Relaxed point defects in TaMo7Ge16 (I4/mmm)

Each is one defect in a periodic cell, named by the atoms that it adds and removes. Nearby atoms may have rearranged, and its site needn't be the most stable one. Unless it was free, the lattice is the bulk crystal's, which may come from another functional.

One interstitial H atom (Ge32HMo14Ta2), relaxed in r2SCAN with the lattice free:
49
Lattice="6.6715 6.6729 -0.0002 6.6667 -6.6681 0.0001 3.3334 -3.3339 -8.2268" pbc="T T T"
H 9.976 -8.292 -7.407
Ge 8.303 -5.022 -6.925
Ge 11.654 -5.02 -6.923
Ge 5.142 -1.687 -6.871
Ge 8.319 -1.665 -6.92
Ge 11.641 -1.664 -6.919
Ge 14.817 -1.684 -6.87
Ge 8.306 1.649 -6.923
Ge 11.655 1.65 -6.924
Ge 9.978 -6.659 -5.462
Ge 6.668 -3.37 -5.45
Ge 9.979 -3.345 -5.469
Ge 9.981 -0.005 -5.464
Ge 9.982 3.312 -5.467
Ge 13.29 -3.368 -5.447
Ge 6.665 0.017 -5.444
Ge 13.296 0.021 -5.446
Mo 4.979 -1.675 -4.154
Mo 14.979 -1.671 -4.152
Mo 8.314 -5.012 -4.141
Mo 11.643 -5.011 -4.139
Mo 8.314 -1.674 -4.142
Mo 11.647 -1.673 -4.14
Mo 8.317 1.664 -4.139
Mo 11.644 1.665 -4.141
Ge 6.643 -3.339 -2.817
Ge 9.981 -3.339 -2.82
Ge 3.312 -0.016 -2.818
Ge 6.645 -0.01 -2.807
Ge 9.979 -0.007 -2.815
Ge 13.316 -0.008 -2.81
Ge 6.649 3.33 -2.809
Ge 9.98 3.338 -2.823
Ge 8.329 -4.999 -1.379
Ge 4.972 -1.686 -1.368
Ge 8.318 -1.685 -1.368
Ge 11.639 -1.681 -1.366
Ge 4.972 1.668 -1.364
Ge 8.321 1.67 -1.363
Ge 11.631 1.673 -1.379
Ge 8.322 4.988 -1.366
Mo 6.645 -3.328 -0.05
Mo 9.977 -3.343 -0.029
Mo 3.307 -0.015 -0.033
Ta 6.646 -0.008 -0.027
Mo 9.984 -0.012 -0.031
Ta 13.315 0 -0.032
Mo 6.647 3.332 -0.027
Mo 9.984 3.327 -0.029
